Relaxed point defects in AlRuO4 (P21/c)

Each is one defect in a periodic cell, named by the atoms that it adds and removes. Nearby atoms may have rearranged, and its site needn't be the most stable one. Unless it was free, the lattice is the bulk crystal's, which may come from another functional.

One interstitial O atom (Al16O65Ru16, net moment 2 μB), relaxed in r2SCAN with the lattice free:
97
Lattice="-2.1609 9.023 4.8761 0.007 18.0832 -0.0637 -15.0028 18.0421 9.7817" pbc="T T T"
O -1.14 3.154 0.744
O -1.131 7.669 0.722
O -0.821 16.171 0.781
O -2.609 5.926 1.707
O -2.631 14.939 1.706
Al -1.102 6.786 2.428
Al -1.062 11.331 2.365
Al -1.09 20.34 2.364
O -2.218 12.67 3.146
O -2.204 17.147 3.135
O -2.212 21.7 3.114
O -2.213 8.183 3.18
O -3.628 10.072 4.006
O -3.68 14.402 4.141
O -3.665 18.929 4.087
O -3.688 23.43 4.085
Ru -4.846 11.314 4.839
Ru -4.83 15.809 4.845
Al -2.154 18.061 4.811
Ru -4.827 20.322 4.811
Al -2.156 22.559 4.806
Ru -4.808 24.865 4.815
Al -2.179 13.517 4.872
O -3.604 26.394 5.43
O -6 17.201 5.549
O -5.988 21.718 5.544
O -6.066 26.185 5.537
O -8.614 12.175 5.632
O -5.996 12.686 5.575
O -8.621 16.691 5.609
O -3.281 21.208 5.557
O -7.45 14.432 6.543
O -7.458 18.959 6.511
O -4.732 19.454 6.516
O -7.468 23.471 6.516
O -7.447 27.984 6.506
O -10.09 28.49 6.538
O -4.765 28.497 6.502
O -10.088 14.936 6.605
O -10.097 19.449 6.567
Ru -5.907 27.086 7.239
Ru -5.925 13.535 7.306
Al -8.561 15.794 7.318
Ru -5.92 18.079 7.264
Al -8.588 20.309 7.284
Ru -11.229 22.556 7.294
Ru -5.927 22.581 7.274
Al -8.584 24.836 7.267
Al -8.584 29.353 7.27
O -7.062 16.682 8.009
O -7.11 21.203 8.003
O -9.69 21.679 8.05
O -7.069 25.697 7.993
O -9.727 26.203 8.016
O -7.067 30.219 7.963
O -9.699 30.743 8.017
O -9.722 17.161 8.053
O -8.533 28.462 8.945
O -8.499 33.009 8.94
O -11.167 18.923 9.028
O -8.525 19.403 8.985
O -11.162 23.426 9.023
O -8.534 23.952 8.963
O -11.181 27.942 8.989
O -11.172 32.489 8.992
O -13.875 23.885 9.086
Al -9.68 18.037 9.749
Al -9.639 22.59 9.725
Al -9.657 27.099 9.699
Ru -12.326 29.344 9.711
Al -9.651 31.631 9.707
Ru -12.351 33.881 9.702
Ru -12.29 20.335 9.758
Ru -12.303 24.828 9.76
O -13.479 30.731 10.434
O -13.52 35.305 10.382
O -13.484 21.688 10.49
O -13.482 26.218 10.452
O -10.795 30.231 10.457
O -10.822 34.766 10.455
O -14.94 27.972 11.405
O -12.281 33.011 11.43
O -14.921 37.061 11.361
O -14.965 23.437 11.476
O -14.973 32.362 11.486
Ru -13.427 36.107 12.137
Ru -13.419 22.564 12.21
Ru -13.416 27.08 12.175
Al -16.138 33.693 12.346
O -14.582 25.685 12.914
O -14.534 30.194 12.9
O -14.581 34.681 12.89
O -14.564 39.245 12.87
O -15.989 28.515 13.811
O -16.029 37.476 13.826
O -16.046 41.998 13.841
Al -17.071 27.286 14.518
